Relaxed structures from a DFT study of interstitial H near the interface of SiO2 on Si(001) (model 2)

They can include metastable forms and reference structures, such as a clean host or a free molecule. Learned potentials proposed many of the starting structures, and made any amorphous part.

A periodic cell (H7O84Si167, charge -1), relaxed in r2SCAN:
258
Lattice="12.1738 0 0 0 12.1738 0 0.0833 -0.0539 29.9199" pbc="T T T"
H 12.103 8.176 0.066
Si 9.07 6.921 0.23
Si 7.014 10.722 0.532
Si 4.123 5.23 0.68
O 7.85 7.885 0.71
Si 0.944 0.393 0.825
O 8.627 5.517 0.9
H 3.442 1.324 0.967
Si 10.117 3.005 1.085
O 3.87 6.778 1.081
Si 11.158 7.744 1.113
Si 4.856 1.732 1.181
Si 0.056 4.106 1.228
O 2.059 11.412 1.151
Si 10.931 11.615 1.255
O 2.967 9.08 1.889
Si 7.322 8.836 1.962
Si 8.749 4.559 2.234
Si 6.032 12.162 2.171
H 7.488 2.195 2.296
Si 1.144 2.328 2.307
Si 4.76 3.724 2.365
Si 3.542 7.641 2.431
Si 9.979 1.14 2.459
Si 12.065 6.066 2.482
Si 10.964 9.641 2.483
Si 2.491 10.541 2.47
Si 7.811 0.996 3.307
Si 6.746 4.289 3.534
Si 5.581 8.014 3.523
Si 4.316 11.46 3.642
Si 2.972 2.998 3.68
Si 1.8 6.673 3.722
Si 9.001 9.243 3.661
Si 10.271 5.468 3.824
Si 0.611 10.213 3.833
Si 11.661 1.807 3.886
Si 6.122 6.133 4.893
Si 8.429 11.147 4.925
Si 3.676 1.154 4.983
Si 7.291 2.51 5.011
Si 9.624 7.366 5.036
Si 4.943 9.71 5.048
Si 2.393 4.827 5.057
Si 0.032 12.095 5.145
Si 10.963 3.654 5.157
Si 1.217 8.428 5.18
Si 4.29 5.477 6.313
Si 1.888 0.552 6.422
Si 5.489 1.817 6.36
Si 9.105 3.023 6.433
Si 7.85 6.705 6.404
Si 11.487 7.889 6.435
Si 3.101 9.086 6.418
Si 6.748 10.368 6.382
Si 10.283 11.523 6.368
Si 0.61 4.262 6.485
Si 6.098 -0.009 7.736
Si 4.877 3.65 7.717
Si 9.739 1.175 7.754
Si 1.244 2.39 7.773
Si 8.498 4.87 7.761
Si 12.135 6.086 7.815
Si 3.672 7.26 7.756
Si 7.272 8.536 7.762
Si 10.927 9.742 7.771
Si 2.48 10.914 7.785
Si 7.918 0.578 9.108
Si 11.577 1.767 9.117
Si 3.062 3.033 9.117
Si 6.685 4.244 9.123
Si 1.823 6.707 9.126
Si 5.465 7.91 9.132
Si 9.105 9.116 9.12
Si 0.611 10.326 9.114
Si 4.295 11.564 9.123
Si 10.313 5.457 9.155
Si 3.665 1.197 10.493
Si 7.287 2.383 10.464
Si 10.939 3.591 10.462
Si 2.434 4.866 10.461
Si 6.094 6.092 10.477
Si 9.723 7.315 10.488
Si 1.219 8.531 10.508
Si 4.867 9.747 10.494
Si 8.524 10.94 10.489
Si 12.192 12.127 10.513
Si 9.113 2.955 11.815
Si 0.594 4.241 11.791
Si 4.269 5.475 11.818
Si 6.694 10.361 11.843
Si 1.856 0.559 11.876
Si 5.482 1.787 11.867
Si 7.908 6.724 11.851
Si 11.54 7.933 11.856
Si 3.04 9.178 11.868
Si 10.359 11.497 11.872
Si 1.244 2.433 13.142
Si 8.498 4.819 13.094
Si 12.118 6.063 13.132
Si 3.683 7.327 13.143
Si 9.708 1.129 13.212
Si 4.898 3.651 13.177
Si 7.348 8.593 13.221
Si 10.976 9.715 13.325
Si 6.031 12.12 13.264
Si 2.427 10.937 13.351
Si 1.797 6.729 14.381
Si 11.594 1.788 14.454
Si 3.077 3.03 14.502
Si 6.737 4.261 14.529
Si 10.267 5.421 14.469
Si 5.515 7.95 14.513
Si 7.866 0.512 14.6
Si 9.133 9.156 14.707
Si 0.595 10.339 14.769
Si 4.265 11.494 14.752
Si 2.536 4.972 15.695
Si 10.966 3.593 15.782
Si 6.35 6.195 15.818
Si 7.394 2.438 15.855
Si 9.398 7.105 15.877
Si 12.145 0.137 16.021
Si 3.663 1.275 15.964
Si 1.155 8.341 15.975
Si 4.856 9.56 16.117
Si 8.485 10.977 16.158
O 7.863 6.646 16.445
Si 0.604 4.476 16.955
Si 4.218 6.023 17.031
Si 11.484 7.281 17.133
Si 5.561 1.98 17.199
Si 9.346 2.597 17.189
Si 10.095 0.269 17.253
Si 1.79 0.902 17.346
Si 3.207 8.214 17.291
Si 6.746 9.947 17.544
O 12.12 5.846 17.611
O 5.306 3.318 18.093
H 2.156 11.947 18.239
O 6.027 0.84 18.254
Si 1.452 2.989 18.512
O 11.337 8.081 18.535
O 9.131 3.368 18.652
Si 4.258 4.393 18.702
O 2.997 8.521 18.9
O 2.88 3.598 19.045
Si 6.02 11.597 19.018
O 9.892 10.156 19.192
Si 7.28 8.381 19.349
O 8.834 7.832 19.429
Si 10.477 11.65 19.41
O 6.254 7.109 19.496
Si 10.24 8.635 19.559
O 4.524 11.365 19.613
O 0.467 2.905 19.8
O 12.049 11.67 19.863
O 4.868 4.927 20.104
Si 8.898 3.205 20.25
O 7.054 11.691 20.269
O 7.882 1.979 20.509
Si 2.939 8.325 20.507
H 7.06 9.191 20.57
O 9.637 0.068 20.668
Si 5.379 6.355 20.655
O 2.322 0.025 20.797
Si 8.107 0.467 21.035
O 10.306 2.875 20.97
O 8.245 4.501 20.978
O 4.074 7.264 21
O 1.443 7.904 20.953
O 10.97 8.648 20.992
Si 3.651 11.271 20.966
Si 11.89 2.733 21.21
O 3.243 9.735 21.218
Si 0.747 12.088 21.177
Si 12.197 7.894 21.733
O 0.157 1.289 21.785
O 11.721 6.354 21.806
O 6.313 5.996 21.938
O 4.554 11.732 22.215
O 0.129 3.832 22.303
Si 7.348 4.793 22.312
O 0.662 10.946 22.29
H 7.92 0.351 22.483
O 6.601 3.419 22.762
Si 12.02 5.271 22.956
O 0.115 8.61 23.194
O 8.262 5.239 23.579
Si 12.226 10.191 23.565
O 4.974 1.576 23.747
O 1.166 5.775 23.716
Si 4.601 0.011 23.761
O 10.718 10.743 23.78
O 10.828 5.292 24.027
Si 6.121 2.64 24.103
O 3.143 11.921 24.412
Si 9.431 4.791 24.619
O 5.714 11.388 24.602
O 9.543 3.175 24.716
O 8.211 10.64 24.746
O 7.334 1.844 24.838
O 6.335 8.87 24.93
O 0.969 10.489 24.87
O 3.249 5.23 25.02
O 5.629 6.342 24.956
Si 9.73 11.093 25.017
O 5.488 3.737 25.092
O 9.672 0.536 25.219
Si 1.663 5.401 25.195
Si 6.734 10.384 25.33
Si 8.842 1.913 25.444
Si 4.754 5.098 25.512
Si 2.393 10.979 25.486
O 0.993 3.97 25.605
Si 6.061 7.6 25.875
O 3.323 9.709 25.858
O 9.21 5.461 26.077
O 1.276 6.619 26.194
O 10.308 10.173 26.212
O 2.932 2.471 26.574
O 7.392 7.253 26.721
O 0.47 1.556 26.819
Si 1.392 2.914 26.78
O 4.861 7.91 26.911
O 2.159 11.752 26.881
O 8.795 2.233 27.02
O 6.68 10.527 26.956
O 4.741 5.167 27.125
H 3.638 2.65 27.207
Si 8.286 6.029 27.284
Si 3.738 9.003 27.267
O 12.018 8.503 27.49
Si 1.095 7.434 27.588
Si 11.124 9.874 27.568
Si 0.911 0.228 27.674
O 7.311 4.815 27.752
O 12.008 11.209 27.83
O 2.429 8.308 27.908
O 5.441 2.917 28.068
O 1.136 3.707 28.146
O 5.536 0.291 28.24
Si 5.781 4.507 28.162
O 4.423 10.064 28.291
Si 5.85 10.861 28.345
O 9.296 0.16 28.502
Si 8.891 1.731 28.542
O 9.153 6.599 28.529
O 0.941 6.288 28.735
O 9.996 9.791 28.748
Si 5.872 1.671 29.036
O 1.283 0.729 29.169
O 7.464 1.831 29.28
Si 1.334 4.795 29.308
O 9.893 2.668 29.39
O 5.511 5.125 29.619
Si 9.392 11.097 29.59
O 2.914 4.721 29.723

A periodic cell (H7O84Si167, charge -1), relaxed in r2SCAN:
258
Lattice="12.1738 0 0 0 12.1738 0 0.0833 -0.0539 29.9199" pbc="T T T"
H 12.154 8.189 0.061
Si 9.066 7.097 0.255
O 7.91 8.186 0.618
Si 4.072 5.239 0.679
Si 1.001 0.416 0.822
Si 5.71 10.37 0.832
H 3.538 1.295 1.004
O 8.504 5.787 1.038
Si 10.003 3.089 1.068
O 3.769 6.775 1.085
Si 11.192 7.806 1.115
Si 4.939 1.742 1.241
Si 0.005 4.115 1.219
O 2.09 11.428 1.174
Si 10.995 11.683 1.266
Si 7.207 8.937 1.93
O 2.811 9.037 1.982
Si 8.684 4.68 2.234
Si 1.128 2.351 2.298
Si 6.004 12.148 2.298
Si 9.884 1.184 2.426
Si 4.717 3.747 2.377
Si 12.043 6.083 2.476
Si 3.498 7.629 2.454
Si 10.989 9.698 2.492
Si 2.507 10.561 2.498
Si 5.567 7.976 3.521
Si 7.887 0.644 3.585
Si 6.706 4.285 3.552
Si 8.989 9.218 3.588
Si 2.939 3.006 3.703
Si 4.269 11.519 3.727
Si 11.61 1.815 3.848
Si 10.253 5.476 3.829
Si 1.77 6.661 3.751
Si 0.617 10.255 3.86
Si 6.083 6.123 4.932
Si 7.285 2.46 4.968
Si 9.607 7.382 5.031
Si 4.902 9.693 5.036
Si 8.467 11.007 5.01
Si 3.605 1.18 5.054
Si 2.361 4.825 5.085
Si 12.177 12.13 5.147
Si 10.942 3.656 5.152
Si 1.188 8.44 5.185
Si 4.26 5.469 6.342
Si 5.464 1.838 6.361
Si 9.075 3.036 6.42
Si 7.834 6.713 6.405
Si 11.464 7.896 6.44
Si 3.069 9.09 6.426
Si 6.678 10.362 6.402
Si 10.292 11.552 6.414
Si 1.825 0.588 6.471
Si 0.577 4.263 6.504
Si 6.07 0.013 7.743
Si 4.862 3.656 7.741
Si 9.705 1.205 7.773
Si 1.2 2.412 7.819
Si 8.481 4.881 7.764
Si 12.112 6.096 7.824
Si 3.649 7.271 7.768
Si 7.258 8.539 7.773
Si 10.907 9.739 7.789
Si 2.447 10.925 7.79
Si 7.891 0.591 9.122
Si 3.042 3.04 9.137
Si 6.671 4.26 9.136
Si 1.803 6.714 9.136
Si 5.444 7.923 9.14
Si 9.083 9.127 9.136
Si 0.59 10.336 9.13
Si 4.265 11.578 9.128
Si 11.54 1.786 9.151
Si 10.293 5.466 9.165
Si 3.644 1.205 10.508
Si 7.267 2.398 10.478
Si 10.914 3.611 10.488
Si 2.419 4.879 10.474
Si 6.082 6.108 10.487
Si 9.706 7.324 10.501
Si 1.2 8.538 10.519
Si 4.848 9.763 10.499
Si 8.503 10.953 10.502
Si 12.168 12.137 10.528
Si 9.091 2.969 11.835
Si 0.58 4.255 11.806
Si 4.255 5.491 11.827
Si 1.837 0.568 11.89
Si 5.463 1.799 11.878
Si 7.892 6.738 11.864
Si 11.524 7.942 11.868
Si 3.023 9.191 11.876
Si 6.674 10.374 11.854
Si 10.34 11.505 11.887
Si 8.482 4.836 13.11
Si 12.107 6.077 13.148
Si 9.694 1.14 13.224
Si 1.232 2.446 13.152
Si 4.885 3.666 13.186
Si 3.671 7.342 13.153
Si 7.333 8.607 13.231
Si 10.964 9.724 13.337
Si 6.015 12.134 13.274
Si 2.413 10.948 13.364
Si 1.788 6.745 14.396
Si 11.584 1.797 14.461
Si 3.067 3.045 14.511
Si 6.722 4.278 14.54
Si 10.256 5.434 14.483
Si 5.501 7.964 14.523
Si 7.852 0.523 14.607
Si 9.122 9.166 14.715
Si 0.584 10.349 14.782
Si 4.252 11.508 14.765
Si 2.531 4.987 15.706
Si 10.961 3.603 15.788
Si 6.338 6.21 15.831
Si 7.386 2.453 15.856
Si 9.388 7.118 15.891
Si 12.138 0.15 16.03
Si 3.654 1.293 15.975
Si 1.148 8.354 15.993
Si 4.846 9.573 16.129
Si 8.477 10.987 16.159
O 7.853 6.659 16.456
Si 0.601 4.481 16.963
Si 4.211 6.037 17.047
Si 11.478 7.287 17.147
Si 10.084 0.281 17.249
Si 5.558 1.998 17.205
Si 9.338 2.608 17.188
Si 3.201 8.229 17.313
Si 1.784 0.916 17.359
Si 6.747 9.953 17.542
O 12.11 5.849 17.614
O 5.311 3.334 18.103
O 6.032 0.853 18.249
H 2.161 11.954 18.239
Si 1.455 3.005 18.529
O 9.124 3.377 18.648
O 11.342 8.072 18.559
Si 4.265 4.408 18.717
O 2.998 8.535 18.922
Si 6.029 11.607 19.006
O 2.887 3.611 19.052
O 9.932 10.168 19.193
O 8.838 7.862 19.45
Si 7.281 8.398 19.357
Si 10.489 11.673 19.401
O 6.262 7.12 19.496
Si 10.254 8.647 19.579
O 4.531 11.369 19.594
O 0.48 2.945 19.824
O 12.069 11.733 19.826
O 4.877 4.943 20.118
Si 8.901 3.21 20.248
O 7.071 11.697 20.249
O 7.88 1.988 20.511
Si 2.956 8.344 20.532
H 7.043 9.209 20.573
O 9.648 0.079 20.663
Si 5.396 6.371 20.666
O 2.348 0.04 20.803
Si 8.115 0.473 21.028
O 10.308 2.855 20.954
O 8.274 4.518 20.974
O 4.093 7.281 21.016
O 1.461 7.929 20.989
O 10.981 8.654 21.012
Si 3.682 11.289 20.963
Si 11.888 2.742 21.222
O 3.274 9.756 21.236
Si 0.765 12.11 21.154
O 0.18 1.301 21.788
Si 12.211 7.915 21.765
O 6.348 6.019 21.938
O 11.746 6.373 21.851
O 0.643 10.933 22.224
O 4.625 11.764 22.179
O 0.08 3.833 22.334
Si 7.389 4.82 22.316
H 7.923 0.342 22.473
O 6.634 3.448 22.753
Si 12.047 5.282 22.992
O 0.117 8.644 23.222
Si 12.197 10.24 23.53
O 8.322 5.266 23.57
Si 4.649 0.024 23.733
O 5.016 1.593 23.748
O 1.25 5.72 23.69
O 10.68 10.784 23.707
Si 6.186 2.64 24.088
O 10.884 5.347 24.099
O 3.17 11.914 24.325
O 5.723 11.396 24.615
Si 9.465 4.851 24.655
O 7.415 1.813 24.753
O 9.579 3.236 24.768
O 0.919 10.628 24.826
O 8.229 10.718 24.838
O 3.365 5.157 24.982
O 5.718 6.335 24.985
O 6.389 8.907 24.975
Si 9.767 11.142 25.002
O 5.629 3.725 25.129
O 9.761 0.586 25.208
Si 1.779 5.321 25.153
Si 8.885 1.936 25.432
Si 6.747 10.429 25.401
Si 2.392 11.003 25.404
Si 4.857 5.07 25.536
O 1.094 3.9 25.561
O 3.186 9.633 25.73
Si 6.091 7.622 25.894
O 9.208 5.54 26.099
O 10.42 10.201 26.14
O 1.393 6.516 26.168
O 2.993 2.532 26.601
O 0.503 1.509 26.823
Si 1.419 2.869 26.772
O 7.394 7.315 26.799
O 2.285 11.835 26.792
O 4.828 7.921 26.853
O 8.74 2.228 27.008
O 6.65 10.597 27.02
H 3.431 1.811 27.059
O 4.826 5.146 27.145
Si 3.673 8.995 27.155
Si 8.319 6.105 27.339
O 12.059 8.393 27.325
Si 11.271 9.809 27.447
Si 1.135 7.351 27.528
Si 1.01 0.186 27.647
O 12.228 11.076 27.758
O 7.381 4.894 27.863
O 2.429 8.26 27.873
O 1.089 3.674 28.12
O 4.275 10.157 28.079
O 5.389 0.342 28.248
O 5.675 2.929 28.169
Si 5.851 4.527 28.221
O 9.668 0.226 28.38
Si 5.709 10.899 28.374
Si 8.965 1.682 28.502
O 9.203 6.676 28.574
O 0.922 6.248 28.704
O 10.209 9.763 28.669
O 1.353 0.69 29.148
Si 5.96 1.62 29.081
O 7.567 1.475 29.279
Si 1.303 4.758 29.284
O 9.81 2.753 29.372
Si 9.699 11.129 29.433
O 2.877 4.683 29.723
O 5.482 5.163 29.653
H 8.329 10.867 29.912

A periodic cell (H7O84Si167, net moment 1 μB), relaxed in r2SCAN:
258
Lattice="12.1738 0 0 0 12.1738 0 0.0833 -0.0539 29.9199" pbc="T T T"
H 12.145 8.187 0.046
H 8.268 10.896 0.097
Si 9.067 7.043 0.234
O 7.898 8.117 0.621
Si 4.084 5.274 0.673
Si 1.019 0.437 0.819
Si 6.168 10.552 0.769
H 3.509 1.345 1.016
O 8.516 5.735 1.021
Si 10.015 3.074 1.063
O 3.811 6.82 1.066
Si 11.183 7.789 1.092
Si 4.906 1.81 1.229
Si 0.006 4.115 1.209
O 2.116 11.454 1.182
Si 11.016 11.691 1.264
O 2.963 9.111 1.948
Si 7.243 8.849 1.96
Si 8.698 4.654 2.239
Si 5.981 0.077 2.325
Si 1.13 2.362 2.297
Si 9.891 1.178 2.423
Si 4.716 3.796 2.387
Si 3.516 7.65 2.444
Si 12.042 6.082 2.464
Si 10.983 9.687 2.462
Si 2.502 10.58 2.508
Si 5.566 7.963 3.542
Si 7.9 0.652 3.604
Si 6.719 4.285 3.555
Si 9.003 9.222 3.602
Si 2.938 3.028 3.699
Si 1.771 6.682 3.725
Si 4.263 11.531 3.747
Si 11.613 1.82 3.848
Si 10.26 5.473 3.825
Si 0.606 10.24 3.847
Si 6.103 6.116 4.942
Si 7.288 2.469 4.981
Si 9.613 7.373 5.033
Si 4.919 9.702 5.045
Si 8.467 11.008 5.019
Si 3.612 1.206 5.054
Si 2.366 4.85 5.075
Si 12.187 12.129 5.134
Si 10.95 3.659 5.153
Si 1.196 8.442 5.182
Si 4.264 5.478 6.342
Si 5.47 1.843 6.369
Si 9.087 3.038 6.423
Si 7.845 6.715 6.416
Si 11.472 7.9 6.439
Si 3.077 9.095 6.425
Si 6.687 10.365 6.418
Si 10.306 11.554 6.411
Si 1.833 0.589 6.463
Si 0.586 4.275 6.498
Si 4.864 3.664 7.744
Si 6.074 0.018 7.751
Si 9.713 1.206 7.773
Si 1.209 2.418 7.81
Si 8.486 4.88 7.77
Si 12.114 6.099 7.824
Si 3.655 7.276 7.77
Si 7.266 8.539 7.783
Si 10.914 9.741 7.788
Si 2.455 10.93 7.788
Si 7.899 0.593 9.124
Si 11.549 1.789 9.146
Si 3.046 3.042 9.136
Si 6.675 4.262 9.14
Si 1.806 6.718 9.135
Si 5.448 7.925 9.145
Si 9.092 9.129 9.14
Si 0.597 10.338 9.128
Si 4.269 11.579 9.132
Si 10.299 5.466 9.168
Si 3.648 1.208 10.509
Si 7.272 2.4 10.48
Si 10.92 3.611 10.488
Si 2.422 4.881 10.473
Si 6.085 6.11 10.491
Si 9.71 7.324 10.503
Si 1.205 8.541 10.519
Si 4.852 9.765 10.502
Si 8.509 10.955 10.504
Si 12.175 12.14 10.526
Si 9.097 2.969 11.835
Si 0.584 4.256 11.806
Si 4.257 5.491 11.828
Si 1.841 0.569 11.889
Si 5.468 1.8 11.879
Si 7.896 6.739 11.866
Si 11.529 7.943 11.868
Si 3.027 9.192 11.877
Si 6.679 10.375 11.855
Si 10.346 11.508 11.886
Si 8.486 4.835 13.11
Si 12.11 6.077 13.147
Si 9.698 1.141 13.224
Si 1.236 2.446 13.153
Si 4.888 3.666 13.187
Si 3.673 7.343 13.153
Si 7.337 8.608 13.233
Si 10.967 9.725 13.336
Si 6.02 12.134 13.275
Si 2.416 10.949 13.363
Si 1.79 6.744 14.395
Si 11.588 1.798 14.462
Si 3.07 3.044 14.512
Si 6.725 4.277 14.54
Si 10.259 5.433 14.482
Si 5.504 7.964 14.522
Si 7.857 0.522 14.608
Si 9.125 9.168 14.716
Si 0.587 10.349 14.781
Si 4.255 11.507 14.763
Si 2.534 4.987 15.705
Si 10.963 3.603 15.787
Si 6.34 6.209 15.831
Si 7.389 2.451 15.856
Si 9.391 7.118 15.889
Si 12.14 0.149 16.029
Si 3.657 1.291 15.974
Si 1.149 8.354 15.991
Si 4.849 9.574 16.126
Si 8.48 10.988 16.163
O 7.855 6.659 16.451
Si 0.603 4.481 16.963
Si 4.212 6.038 17.047
Si 11.479 7.288 17.146
Si 5.56 1.995 17.205
Si 9.34 2.607 17.188
Si 10.089 0.281 17.254
Si 3.203 8.23 17.309
Si 1.787 0.912 17.357
Si 6.745 9.954 17.543
O 12.113 5.85 17.611
O 5.312 3.335 18.096
H 2.162 11.951 18.24
O 6.031 0.851 18.252
Si 1.455 3 18.525
O 9.123 3.377 18.647
O 11.338 8.075 18.553
Si 4.264 4.404 18.714
O 3.002 8.542 18.916
O 2.886 3.606 19.047
Si 6.028 11.607 19.012
O 9.919 10.169 19.188
O 8.833 7.857 19.44
Si 7.277 8.394 19.355
Si 10.492 11.667 19.407
O 6.256 7.119 19.493
Si 10.245 8.647 19.571
O 4.533 11.371 19.608
O 0.478 2.929 19.817
O 12.069 11.709 19.841
O 4.874 4.938 20.115
Si 8.899 3.208 20.245
O 7.073 11.693 20.253
O 7.881 1.984 20.509
Si 2.952 8.344 20.526
H 7.043 9.205 20.572
O 9.65 0.076 20.667
Si 5.387 6.368 20.66
O 2.347 0.037 20.814
Si 8.117 0.47 21.028
O 10.306 2.857 20.953
O 8.265 4.513 20.974
O 4.083 7.276 21.01
O 1.453 7.931 20.972
O 10.972 8.657 21.005
Si 3.68 11.284 20.974
Si 11.886 2.734 21.217
O 3.271 9.751 21.24
Si 0.765 12.101 21.166
Si 12.204 7.909 21.745
O 0.172 1.294 21.789
O 11.738 6.366 21.819
O 6.334 6.015 21.937
O 4.618 11.752 22.2
O 0.086 3.829 22.324
Si 7.372 4.813 22.307
O 0.655 10.936 22.253
H 7.925 0.344 22.475
O 6.614 3.441 22.748
Si 12.033 5.28 22.965
O 0.111 8.625 23.209
Si 12.206 10.215 23.538
O 8.294 5.256 23.572
Si 4.632 0.022 23.75
O 1.223 5.734 23.682
O 10.689 10.766 23.724
O 4.994 1.591 23.76
Si 6.165 2.641 24.085
O 10.865 5.344 24.067
O 3.158 11.893 24.345
Si 9.456 4.832 24.628
O 5.715 11.409 24.644
O 9.579 3.217 24.73
O 7.394 1.821 24.765
O 0.935 10.558 24.847
O 8.223 10.711 24.856
O 3.339 5.168 24.957
O 5.691 6.352 24.976
O 6.378 8.91 24.989
Si 9.766 11.137 25.003
O 5.605 3.736 25.122
Si 1.752 5.331 25.139
O 9.748 0.58 25.204
Si 8.878 1.933 25.412
Si 6.739 10.431 25.403
Si 2.399 10.968 25.423
Si 4.829 5.084 25.505
O 1.079 3.905 25.559
O 3.245 9.628 25.768
Si 6.092 7.618 25.897
O 9.21 5.494 26.09
O 1.377 6.524 26.165
O 10.408 10.206 26.156
O 3.007 2.47 26.604
O 0.543 1.52 26.804
Si 1.453 2.883 26.765
O 7.404 7.285 26.777
O 2.272 11.76 26.825
O 4.864 7.917 26.904
O 8.753 2.241 26.992
O 6.636 10.585 27.038
O 4.775 5.151 27.121
Si 3.691 8.973 27.192
H 3.686 2.619 27.268
Si 8.31 6.06 27.312
O 12.074 8.428 27.345
Si 1.129 7.358 27.526
Si 11.269 9.836 27.457
Si 1.026 0.201 27.645
O 7.345 4.853 27.82
O 12.176 11.136 27.788
O 2.439 8.239 27.889
O 5.536 2.934 28.137
O 1.146 3.676 28.125
Si 5.809 4.536 28.188
O 4.287 10.105 28.182
O 5.392 0.329 28.287
O 9.557 0.211 28.398
Si 5.691 10.9 28.356
Si 8.937 1.707 28.491
O 9.186 6.621 28.559
O 0.903 6.252 28.7
O 10.194 9.768 28.678
Si 5.914 1.655 29.071
O 1.364 0.708 29.152
O 7.52 1.592 29.258
Si 1.305 4.772 29.282
O 9.823 2.736 29.369
Si 9.711 11.134 29.449
O 5.48 5.17 29.63
O 2.877 4.721 29.74
